Relaxed structures from a DFT study of these cases:
- N on O's site with added H near the interface of amorphous Al2O3 on amorphous InGaZnO4
- N on O's site near the interface of amorphous Al2O3 on amorphous InGaZnO4

They can include metastable forms and reference structures, such as a clean host or a free molecule. Learned potentials proposed many of the starting structures, and made any amorphous part.

A periodic cell (Al52Ga20HIn20NO157Zn20), relaxed in HSE06:
271
Lattice="11 0 0 0 11 0 0 0 25.6374" pbc="T T T"
O 7.603 9.483 0.181
O 0.266 9.896 0.237
Ga 8.355 3.777 0.276
In 2.647 3.923 0.487
Zn 6.983 0.236 0.716
Zn 3.564 0.511 0.667
O 5.723 7.214 0.659
O 9.1 5.35 1.034
In 0.058 6.066 1.023
In 9.409 9.052 1.046
Ga 5.714 5.322 1.077
In 3.599 7.525 1.072
O 1.375 7.694 1.115
O 5.822 3.221 1.158
O 3.86 5.404 1.277
O 3.069 2.18 1.629
O 9.088 2.732 1.62
Zn 0.004 2.874 1.614
O 3.321 9.781 1.592
O 0.382 0.946 1.724
Zn 1.441 9.638 1.851
O 0.973 4.46 2.143
O 5.779 0.296 2.322
O 8.741 10.667 2.434
Ga 5.777 2.116 2.56
N 9.292 7.727 2.757
O 6.404 5.565 2.865
Zn 8.493 5.821 2.876
Ga 10.332 0.304 3.076
O 4.275 7.683 3.092
H 8.538 8.236 3.218
Ga 2.831 2.019 3.43
Zn 8.819 2.881 3.526
O 0.384 9.746 3.505
In 4.266 9.869 3.471
O 0.989 6.723 3.676
O 7.128 2.075 3.82
O 4.576 2.684 3.875
Ga 1.332 4.877 3.946
Zn 4.984 4.686 3.969
Ga 10.694 7.997 4.013
O 2.906 0.347 4.122
In 7.365 10.934 4.144
O 1.607 3.004 4.335
O 9.268 4.578 4.259
Zn 2.825 7.125 4.255
In 5.987 7.311 4.334
O 6.045 9.372 4.361
O 10.083 1.47 4.478
O 3.183 5.188 4.539
Zn 1.597 10.198 5.029
O 2.944 8.832 5.125
O 7.808 6.943 5.192
Ga 5.683 2.416 5.5
O 6.139 4.22 5.536
O 8.743 10.07 5.498
Zn 0.113 2.968 5.669
O 10.656 8.15 5.821
O 6.535 0.874 5.937
O 0.847 4.92 5.865
In 8.23 5.028 5.97
O 4.98 6.831 6.138
In 2.778 4.051 6.362
In 9.755 0.551 6.482
O 4.112 2.328 6.576
Zn 0.277 6.531 6.746
In 8.666 8.255 6.658
O 0.814 10.757 6.728
O 9.716 2.61 7.033
In 3.822 8.299 6.951
Zn 2.714 0.948 7.114
O 1.475 2.556 7.179
O 4.131 10.394 7.301
Zn 5.613 5.405 7.387
O 9.415 6.298 7.406
O 1.729 7.69 7.63
In 6.341 10.837 7.686
O 7.417 4.442 7.795
O 7.05 8.848 7.857
Ga 0.792 9.298 7.89
O 3.965 4.499 8.002
O 8.422 0.433 8.145
In 8.074 2.566 8.51
Ga 4.391 2.725 8.55
O 6.064 1.901 8.648
O 10.107 9.055 8.641
In 0.232 3.028 8.81
Zn 8.553 5.509 9.027
O 4.178 8.342 9.046
O 3.307 1.18 9.107
Ga 3.86 10.233 9.196
O 5.892 6.122 9.277
O 1.944 9.775 9.336
O 10.941 1.106 9.553
O 9.429 3.789 9.642
Zn 2.235 7.621 9.604
In 6.269 8.147 9.663
O 5.663 10.409 9.807
O 1.652 3.902 10.018
In 9.344 10.931 9.984
Zn 1.64 0.514 10.135
O 8.313 7.057 10.233
Ga 9.969 7.907 10.152
O 4.502 3.438 10.368
Ga 4.681 5.297 10.368
O 0.472 6.935 10.409
Zn 6.114 1.265 10.558
O 8.07 1.507 10.592
O 3.201 6.43 10.773
Ga 2.853 3.023 11.186
O 9.735 9.38 11.308
In 1.185 5.329 11.609
O 2.167 1.415 11.71
In 9.189 2.843 11.736
O 3.373 9.36 11.856
O 5.432 5.934 12.029
Zn 7.535 6.268 11.975
Ga 4.214 7.517 11.988
O 5.884 8.486 11.954
O 5.241 1.225 12.248
O 10.937 3.697 12.264
O 8.11 4.516 12.402
Zn 4.989 10.335 12.399
O 2.837 4.26 12.514
O 10.128 1.091 12.797
Ga 0.95 1.269 13.069
Ga 9.79 8.939 13.108
O 8.293 7.758 13.212
Ga 2.285 9.113 13.346
Zn 4.35 4.895 13.44
O 0.54 8.279 13.433
O 3.265 7.356 13.526
Ga 5.935 2.039 13.702
O 0.601 5.612 13.654
O 7.785 2.183 13.786
Ga 6.683 8.438 13.764
O 1.54 10.752 13.928
O 5.874 3.842 14.033
Al 0.062 3.996 14.049
Al 7.759 4.054 14.066
O 6.243 10.185 14.074
O 1.022 2.542 14.341
O 9.491 9.935 14.601
Al 0.655 6.981 14.66
In 9.307 1.067 14.792
O 9.451 3.812 14.847
O 7.481 5.574 15.046
O 3.116 9.23 15.119
O 5.753 7.603 15.224
Al 3.652 7.506 15.336
O 5.323 1.449 15.384
O 4.136 5.699 15.355
O 10.207 7.233 15.614
Al 1.957 10.438 15.667
Al 6.189 10.928 15.674
O 3.087 3.407 15.85
Al 5.84 5.68 15.825
O 1.983 6.774 15.756
Al 1.42 2.528 16.09
O 0.68 4.268 16.122
Al 2.462 5.051 16.098
Al 8.645 6.49 16.066
Al 9.84 8.97 16.056
O 7.828 0.317 16.221
O 2.255 1.001 16.319
Al 4.608 2.761 16.423
O 8.199 8.246 16.373
O 0.475 9.66 16.38
O 10.541 1.873 16.458
Al 9.842 3.576 16.665
O 5.76 4.098 16.784
O 5.543 9.748 16.8
Al 6.52 8.212 16.932
O 8.09 2.807 17.246
O 8.944 5.141 17.203
O 3.973 7.664 17.298
O 6.67 6.385 17.362
Al 7.297 4.32 17.623
O 2.739 10.162 17.699
Al 7.911 1.152 17.774
Al 4.201 9.31 17.85
O 4.307 1.931 17.936
O 2.535 5.215 17.866
Al 2.645 1.054 18.149
O 1.549 2.576 18.066
Al 0.994 9.578 18.088
Al 2.746 6.878 18.338
O 10.333 3.512 18.5
Al 10.9 1.789 18.64
Al 1.161 4.306 18.628
O 1.387 7.946 18.575
O 10.204 9.091 18.57
O 6.5 0.535 18.65
O 9.338 0.811 18.749
O 6.737 8.487 18.716
O 0.881 0.202 18.831
O 0.131 5.747 18.907
Al 7.213 6.778 19.146
Al 9.468 5.048 19.206
O 7.471 4.743 19.332
O 8.951 6.832 19.324
Al 10.704 7.438 19.282
Al 5.132 1.51 19.473
O 4.56 9.349 19.635
Al 9.496 10.305 19.652
Al 6.391 9.964 19.79
O 3.348 0.889 19.891
O 3.483 6.738 19.944
O 1.904 4.236 20.332
O 0.467 1.911 20.44
O 5.97 6.389 20.363
O 5.998 2.803 20.459
O 8.007 10.167 20.499
Al 0.989 0.198 20.715
Al 4.86 7.765 20.739
Al 6.17 4.624 20.795
O 5.582 0.353 20.878
O 9.768 4.71 20.935
O 2.083 9.756 20.855
Al 3.77 10.475 20.944
Al 2.966 5.471 21.049
O 0.111 7.48 21.009
O 10.456 10.378 21.081
Al 1.33 2.99 21.457
O 6.211 8.788 21.453
O 4.392 4.572 21.641
Al 6.614 1.657 21.81
Al 0.064 5.775 21.792
Al 1.675 8.167 21.767
O 3.627 8.224 22.011
O 1.832 6.273 22.136
Al 7.609 9.614 22.126
O 8.275 2.338 22.244
O 7.199 4.846 22.317
Al 8.889 4.191 22.387
O 1.013 0.473 22.527
O 2.709 2.453 22.508
O 0.443 3.958 22.6
O 3.883 10.93 22.754
Al 4.17 3.356 22.909
Al 10.621 10.241 22.862
O 7.013 0.102 22.999
O 9.079 9.069 22.972
O 5.63 2.377 23.126
O 9.802 5.93 23.079
Al 2.481 0.843 23.305
O 0.786 8.865 23.268
O 5.054 6.442 23.635
Al 4.161 7.904 23.638
Al 6.607 5.762 23.723
Al 9.302 7.458 23.742
Al 5.372 10.831 23.727
Al 8.703 1.704 23.858
O 10.001 0.516 24.169
O 9.341 3.529 24.186
O 7.604 7.174 24.181
O 5.373 9.125 24.235
Al 0.141 3.872 24.291
O 4.102 3.466 24.672
O 2.842 8.047 24.773
O 2.15 0.506 24.961
Al 5.729 2.605 25.027
Al 1.057 8.411 25
O 6.76 4.65 25.141
O 1.095 5.065 25.142
O 5.213 0.793 25.221
O 7.522 1.957 25.179
O 10.305 7.644 25.201
Al 6.575 8.228 25.183
O 0.573 2.533 25.327
Al 0.44 0.72 25.492

A periodic cell (Al52Ga20HIn20NO157Zn20), relaxed in HSE06:
271
Lattice="11 0 0 0 11 0 0 0 25.6374" pbc="T T T"
Ga 8.279 3.593 0.098
O 9.55 5.08 0.171
O 7.637 9.461 0.185
O 0.302 10.002 0.23
In 2.62 3.999 0.45
O 5.775 7.212 0.623
Zn 6.911 0.148 0.714
Zn 3.499 0.601 0.668
In 3.658 7.573 1.034
O 5.84 3.198 1.117
Ga 5.744 5.33 1.078
O 1.515 7.83 1.114
In 9.429 9.027 1.113
O 3.899 5.434 1.276
In 0.162 6.232 1.27
O 3.048 2.272 1.629
Zn 10.919 2.993 1.588
O 3.37 9.879 1.579
O 0.295 1.07 1.706
O 8.977 2.995 1.666
Zn 1.479 9.733 1.818
O 0.925 4.492 2.244
O 5.822 0.309 2.348
N 9.676 7.369 2.449
O 8.771 10.627 2.477
Ga 5.834 2.136 2.557
O 6.463 5.578 2.861
Ga 10.351 0.338 3.078
O 4.35 7.755 3.06
Zn 8.458 6.072 3.262
Ga 2.857 2.072 3.429
O 0.393 9.768 3.472
In 4.285 9.935 3.467
Zn 8.809 2.949 3.574
O 1.153 6.758 3.699
O 7.157 2.078 3.834
O 4.623 2.699 3.869
Ga 10.743 7.959 3.899
Zn 5.057 4.707 3.988
Ga 1.408 4.913 3.993
O 2.891 0.387 4.104
In 7.399 10.939 4.161
Zn 2.943 7.156 4.259
O 1.697 3.046 4.42
O 9.303 4.601 4.358
In 5.989 7.392 4.355
O 10.101 1.508 4.485
O 6.022 9.443 4.458
O 3.271 5.214 4.575
Zn 1.597 10.195 5.008
O 7.841 6.914 5.107
O 2.993 8.876 5.119
Ga 5.705 2.423 5.51
O 8.761 10.102 5.536
O 6.183 4.224 5.568
Zn 0.119 3.015 5.669
O 10.624 8.109 5.706
O 0.886 4.95 5.894
O 6.593 0.912 5.965
In 8.25 4.998 6.06
O 5.028 6.876 6.163
In 2.801 4.04 6.366
In 9.773 0.595 6.494
O 4.138 2.329 6.589
In 8.694 8.27 6.622
Zn 0.288 6.574 6.714
O 0.824 10.764 6.718
O 9.707 2.66 7.038
In 3.834 8.337 6.951
Zn 2.724 0.963 7.116
O 1.476 2.56 7.194
O 4.15 10.424 7.313
Zn 5.611 5.431 7.417
O 9.409 6.327 7.412
O 1.727 7.737 7.617
In 6.37 10.84 7.683
O 7.07 8.844 7.837
O 7.406 4.46 7.868
Ga 0.815 9.348 7.925
O 3.978 4.502 8.013
O 8.445 0.453 8.164
In 8.079 2.573 8.542
Ga 4.409 2.734 8.568
O 10.122 9.068 8.635
O 6.074 1.901 8.673
In 0.243 3.045 8.821
O 4.178 8.361 9.046
O 3.322 1.193 9.126
Zn 8.574 5.526 9.062
Ga 3.878 10.255 9.203
O 5.883 6.147 9.302
O 1.961 9.799 9.361
O 10.957 1.112 9.544
Zn 2.244 7.626 9.594
O 9.444 3.802 9.658
In 6.277 8.167 9.658
O 5.691 10.404 9.805
O 1.661 3.911 10.033
In 9.359 10.949 10.001
Ga 9.979 7.921 10.145
Zn 1.654 0.539 10.154
O 8.319 7.076 10.245
O 4.508 3.451 10.386
Ga 4.681 5.309 10.392
O 0.477 6.942 10.401
Zn 6.125 1.258 10.574
O 8.079 1.517 10.609
O 3.2 6.446 10.782
Ga 2.86 3.032 11.203
O 9.742 9.388 11.307
In 1.188 5.341 11.615
O 2.17 1.427 11.735
In 9.187 2.857 11.754
O 3.367 9.374 11.878
Zn 7.524 6.279 11.983
Ga 4.208 7.531 12.002
O 5.877 8.497 11.967
O 5.426 5.946 12.051
O 5.242 1.227 12.258
O 10.932 3.714 12.271
O 8.092 4.522 12.406
Zn 4.98 10.341 12.429
O 2.837 4.274 12.524
O 10.123 1.102 12.804
Ga 0.945 1.275 13.087
Ga 9.78 8.939 13.104
O 8.283 7.762 13.217
O 0.53 8.284 13.438
Ga 2.273 9.123 13.361
Zn 4.342 4.907 13.456
O 3.253 7.362 13.537
Ga 5.926 2.044 13.716
O 0.605 5.619 13.659
O 7.776 2.19 13.8
Ga 6.672 8.439 13.775
O 5.861 3.845 14.046
O 1.515 10.754 13.951
Al 0.053 4.009 14.057
Al 7.744 4.062 14.073
O 6.231 10.187 14.09
O 1.014 2.557 14.348
O 9.469 9.94 14.591
Al 0.647 6.986 14.664
In 9.294 1.071 14.802
O 9.437 3.84 14.849
O 7.457 5.577 15.055
O 3.09 9.229 15.137
O 5.737 7.603 15.234
Al 3.633 7.505 15.347
O 5.307 1.45 15.396
O 4.117 5.697 15.37
O 10.189 7.232 15.601
Al 1.923 10.431 15.695
Al 6.175 10.93 15.689
Al 5.82 5.672 15.841
O 1.964 6.775 15.771
O 3.062 3.406 15.867
Al 9.813 8.966 16.035
Al 1.388 2.533 16.103
O 0.658 4.276 16.134
Al 2.438 5.051 16.115
Al 8.635 6.483 16.062
O 7.816 0.31 16.234
O 2.208 1.001 16.335
O 10.517 1.889 16.449
Al 4.581 2.756 16.436
O 8.184 8.238 16.376
O 0.431 9.657 16.406
Al 9.822 3.587 16.673
O 5.736 4.09 16.804
O 5.522 9.746 16.806
Al 6.501 8.207 16.933
O 8.072 2.808 17.237
O 8.923 5.147 17.213
O 3.953 7.662 17.298
O 6.649 6.377 17.378
Al 7.283 4.317 17.631
O 2.695 10.149 17.697
Al 7.891 1.157 17.782
Al 4.168 9.312 17.839
O 4.254 1.908 17.935
O 2.512 5.216 17.884
O 1.517 2.586 18.088
Al 0.955 9.571 18.12
Al 2.595 1.042 18.16
Al 2.728 6.881 18.345
O 10.297 3.516 18.523
O 1.364 7.937 18.595
O 10.193 9.087 18.633
O 6.47 0.54 18.652
Al 10.879 1.809 18.684
Al 1.141 4.313 18.658
O 6.74 8.486 18.709
O 0.857 0.219 18.845
O 9.322 0.827 18.756
O 0.101 5.743 18.926
Al 7.206 6.783 19.147
Al 9.451 5.043 19.25
O 7.466 4.705 19.349
Al 10.686 7.43 19.327
O 8.932 6.817 19.37
Al 5.065 1.477 19.462
O 4.548 9.336 19.613
Al 9.486 10.329 19.671
Al 6.378 9.955 19.774
O 3.31 0.838 19.9
O 3.485 6.741 19.94
O 5.959 6.377 20.344
O 5.901 2.788 20.433
O 1.861 4.27 20.369
O 0.454 1.947 20.48
O 7.986 10.196 20.489
Al 0.994 0.225 20.725
Al 4.867 7.763 20.712
Al 6.117 4.612 20.765
O 2.034 9.735 20.841
O 5.537 0.314 20.876
O 9.758 4.693 21.003
Al 3.731 10.403 20.97
Al 2.962 5.487 21.053
O 0.092 7.443 21.052
O 10.445 10.425 21.092
O 6.231 8.772 21.422
Al 1.295 3.034 21.53
O 4.386 4.589 21.639
Al 6.517 1.612 21.744
Al 1.654 8.171 21.779
Al 0.116 5.739 21.88
O 8.2 2.181 22.041
O 3.666 8.314 21.974
Al 7.607 9.616 22.106
Al 8.759 3.926 22.223
O 1.895 6.335 22.156
O 7.177 4.782 22.274
O 1.034 0.474 22.529
O 2.729 2.459 22.467
O 0.535 4.053 22.708
O 3.862 10.928 22.783
Al 4.166 3.366 22.895
O 9.082 9.095 22.936
Al 10.631 10.27 22.863
O 7.018 0.101 23.008
O 5.607 2.346 23.111
Al 2.482 0.895 23.307
O 10.031 5.977 23.267
O 0.775 8.881 23.27
O 5.142 6.495 23.568
Al 4.205 7.934 23.595
Al 8.609 1.586 23.713
Al 6.67 5.759 23.681
Al 9.434 7.542 23.725
Al 5.364 10.825 23.726
O 9.205 3.405 23.919
O 9.966 0.512 24.111
O 7.725 7.134 24.183
O 5.447 9.122 24.201
Al 10.905 4.241 24.375
O 4.105 3.476 24.658
O 2.896 8.118 24.727
O 2.099 0.735 24.971
Al 5.669 2.553 25.015
Al 1.09 8.476 25.016
O 7.497 1.902 25.119
O 6.799 4.692 25.139
Al 6.641 8.203 25.139
O 5.185 0.768 25.229
O 10.344 7.747 25.228
O 0.323 2.711 25.312
O 1.157 5.216 25.26
H 9.15 5.8 25.31
Al 0.363 0.869 25.465

A periodic cell (Al52Ga20HIn20NO157Zn20, charge +1, net moment 1 μB), relaxed in HSE06:
271
Lattice="11 0 0 0 11 0 0 0 25.6374" pbc="T T T"
Ga 8.226 3.638 0.03
O 7.588 9.424 0.236
O 0.218 9.866 0.233
In 2.591 3.963 0.478
Zn 6.741 0.076 0.642
O 5.71 7.163 0.607
Zn 3.525 0.536 0.657
O 9.015 5.055 0.994
In 3.593 7.534 1.035
O 5.86 3.215 1.149
Ga 5.679 5.286 1.05
O 1.434 7.699 1.093
In 10.998 6.142 1.213
In 9.371 8.96 1.176
O 3.839 5.4 1.278
O 3.02 2.215 1.615
Zn 0.057 2.86 1.578
O 9.079 2.936 1.605
O 3.34 9.787 1.553
O 0.287 0.942 1.681
Zn 1.464 9.62 1.781
O 5.609 0.324 2.183
O 0.914 4.445 2.225
Ga 5.877 2.081 2.548
N 9.624 7.349 2.559
O 8.845 10.506 2.646
Zn 8.456 5.703 2.775
O 6.412 5.588 2.856
O 4.351 7.74 3.039
Ga 10.439 0.252 3.141
Ga 2.94 2.008 3.422
In 4.372 9.917 3.397
O 0.498 9.697 3.502
Zn 8.892 2.814 3.592
O 1.223 6.703 3.719
O 7.233 1.913 3.77
O 4.692 2.657 3.874
Ga 10.836 7.901 3.896
Zn 5.082 4.659 4.031
Ga 1.437 4.855 3.97
O 2.988 0.335 4.116
O 9.197 4.572 4.241
In 6.044 7.368 4.22
Zn 2.996 7.124 4.296
O 6.18 9.419 4.301
O 10.171 1.509 4.444
O 1.778 2.991 4.395
In 7.621 10.886 4.392
H 8.6 7.211 4.458
O 3.299 5.179 4.596
Zn 1.716 10.123 5.006
O 7.929 7.046 5.145
O 3.128 8.829 5.165
Ga 5.743 2.354 5.528
O 6.269 4.146 5.541
Zn 0.18 2.798 5.634
O 10.678 8.032 5.705
O 0.847 4.827 5.846
O 8.936 10.172 5.86
O 6.67 0.887 6.047
In 8.321 4.927 6.024
O 5.217 6.829 6.099
In 2.799 3.967 6.332
O 4.158 2.269 6.561
Zn 0.353 6.482 6.669
O 1.011 10.669 6.755
In 8.861 8.3 6.852
In 4.031 8.275 6.953
In 9.983 0.478 7.058
Zn 2.804 0.861 7.091
O 9.736 2.583 7.099
O 1.501 2.482 7.179
Zn 5.664 5.374 7.407
O 9.446 6.243 7.37
O 4.279 10.359 7.362
O 1.866 7.581 7.582
O 7.454 4.437 7.839
In 6.447 10.829 7.803
O 7.091 8.804 7.882
Ga 0.973 9.184 7.879
O 4.003 4.467 7.957
O 8.436 0.399 8.505
Ga 4.396 2.702 8.528
O 10.253 8.897 8.507
In 8.075 2.567 8.584
O 6.068 1.899 8.661
In 0.267 3.068 8.781
Zn 8.585 5.537 9.044
O 3.339 1.155 9.084
O 4.257 8.282 9.06
Ga 3.918 10.177 9.241
O 10.926 1.011 9.279
O 5.947 6.083 9.311
O 2.024 9.719 9.352
Zn 2.31 7.506 9.561
O 9.489 3.834 9.656
In 6.335 8.122 9.699
O 5.677 10.405 9.92
Zn 1.642 0.523 9.986
O 1.657 3.918 10.021
Ga 10.04 7.951 10.132
O 8.373 7.09 10.233
O 4.509 3.409 10.367
Ga 4.737 5.264 10.403
O 0.521 6.94 10.416
In 9.396 0.238 10.493
Zn 6.029 1.366 10.584
O 7.959 1.763 10.701
O 3.236 6.372 10.793
Ga 2.85 3.015 11.176
O 9.775 9.38 11.313
O 2.107 1.405 11.6
In 1.218 5.346 11.645
In 9.176 3.071 11.73
O 3.426 9.322 11.839
Zn 7.534 6.369 12.001
Ga 4.24 7.487 12.005
O 5.936 8.43 11.982
O 5.441 5.904 12.064
O 5.207 1.221 12.286
O 10.978 3.699 12.308
Zn 5.048 10.312 12.336
O 10.113 1.027 12.438
O 2.829 4.203 12.549
O 8.111 4.641 12.472
Ga 0.904 1.238 12.956
Ga 9.818 8.938 13.123
O 8.315 7.794 13.256
Ga 2.3 9.099 13.306
O 0.548 8.274 13.437
Zn 4.354 4.852 13.456
O 3.25 7.341 13.52
Ga 5.967 2.01 13.713
O 0.594 5.621 13.669
O 7.833 2.188 13.781
Ga 6.696 8.45 13.814
O 1.518 10.744 13.846
O 5.892 3.811 14.035
Al 0.063 4.004 14.109
Al 7.739 4.087 14.1
O 6.262 10.201 14.076
O 0.818 2.394 14.338
O 9.523 9.998 14.591
Al 0.642 6.992 14.678
In 9.296 1.093 14.825
O 9.42 3.833 14.867
O 7.447 5.601 15.067
O 3.091 9.235 15.093
O 5.723 7.614 15.235
O 4.12 5.692 15.345
Al 3.63 7.51 15.33
O 5.333 1.453 15.393
O 10.192 7.263 15.626
Al 1.917 10.445 15.595
Al 6.179 10.928 15.685
O 3.055 3.382 15.786
Al 5.812 5.712 15.849
O 1.972 6.771 15.765
O 0.675 4.245 16.02
Al 1.382 2.5 16.066
Al 2.451 5.037 16.07
Al 8.629 6.511 16.069
Al 9.82 9.004 16.08
O 7.818 0.315 16.236
O 2.221 0.984 16.291
O 8.166 8.274 16.34
Al 4.584 2.767 16.403
O 0.468 9.677 16.354
O 10.49 1.873 16.486
Al 9.784 3.574 16.679
O 5.723 4.116 16.788
O 5.519 9.752 16.8
Al 6.501 8.227 16.942
O 8.05 2.818 17.247
O 8.917 5.152 17.202
O 3.954 7.665 17.288
O 6.651 6.404 17.374
Al 7.263 4.338 17.625
O 2.724 10.169 17.708
Al 7.876 1.162 17.785
O 2.509 5.195 17.841
Al 4.177 9.311 17.846
O 4.261 1.935 17.909
O 1.52 2.575 18.038
Al 2.615 1.042 18.128
Al 0.989 9.586 18.064
Al 2.717 6.867 18.313
O 10.312 3.516 18.485
O 1.363 7.946 18.537
O 10.172 9.092 18.506
O 6.458 0.541 18.646
Al 10.868 1.789 18.633
Al 1.148 4.297 18.64
O 6.732 8.505 18.717
O 0.847 0.206 18.817
O 9.302 0.818 18.755
O 0.114 5.742 18.876
Al 7.205 6.795 19.149
Al 9.453 5.051 19.21
O 7.452 4.76 19.33
O 8.942 6.837 19.323
Al 10.695 7.435 19.251
Al 5.076 1.506 19.445
O 4.549 9.358 19.629
Al 9.472 10.291 19.621
Al 6.369 9.979 19.791
O 3.344 0.865 19.872
O 3.457 6.739 19.925
O 1.877 4.239 20.331
O 5.946 6.411 20.349
O 0.442 1.916 20.436
O 5.929 2.841 20.384
O 7.99 10.155 20.484
Al 0.943 0.196 20.706
Al 4.836 7.774 20.726
Al 6.128 4.648 20.759
O 2.027 9.748 20.816
O 5.594 0.381 20.9
O 9.772 4.669 20.927
Al 3.707 10.435 20.935
Al 2.942 5.479 21.041
O 0.107 7.465 20.972
O 10.423 10.353 21.057
Al 1.29 3.001 21.466
O 6.182 8.811 21.459
O 4.362 4.574 21.632
Al 6.55 1.742 21.709
Al 1.644 8.161 21.749
Al 0.057 5.769 21.795
O 3.604 8.284 21.971
O 1.83 6.293 22.133
Al 7.614 9.583 22.103
O 8.21 2.298 22.18
O 7.169 4.83 22.262
Al 8.85 4.15 22.358
O 0.978 0.44 22.517
O 2.676 2.426 22.479
O 0.481 4.003 22.631
O 3.844 10.919 22.728
Al 10.598 10.191 22.839
Al 4.116 3.348 22.885
O 9.057 9.024 22.949
O 9.79 5.947 23.04
O 7.095 0.097 23.055
O 5.58 2.359 23.082
Al 2.439 0.83 23.298
O 0.754 8.83 23.255
O 5.046 6.498 23.538
Al 4.146 7.951 23.598
Al 8.463 1.374 23.703
Al 6.568 5.76 23.652
Al 5.355 10.848 23.654
Al 9.302 7.436 23.753
O 9.92 0.432 24.106
O 9.28 3.589 24.092
O 7.6 7.123 24.184
O 5.393 9.15 24.213
Al 0.052 3.907 24.305
O 4.041 3.458 24.652
O 2.834 8.059 24.729
O 2.098 0.515 24.955
Al 5.667 2.623 24.992
O 6.633 4.589 25.028
Al 1.023 8.37 24.996
O 5.164 0.803 25.148
O 7.483 1.921 25.118
O 10.283 7.597 25.217
Al 6.569 8.194 25.151
O 0.453 2.505 25.282
O 0.97 5.063 25.263
Al 0.361 0.686 25.45
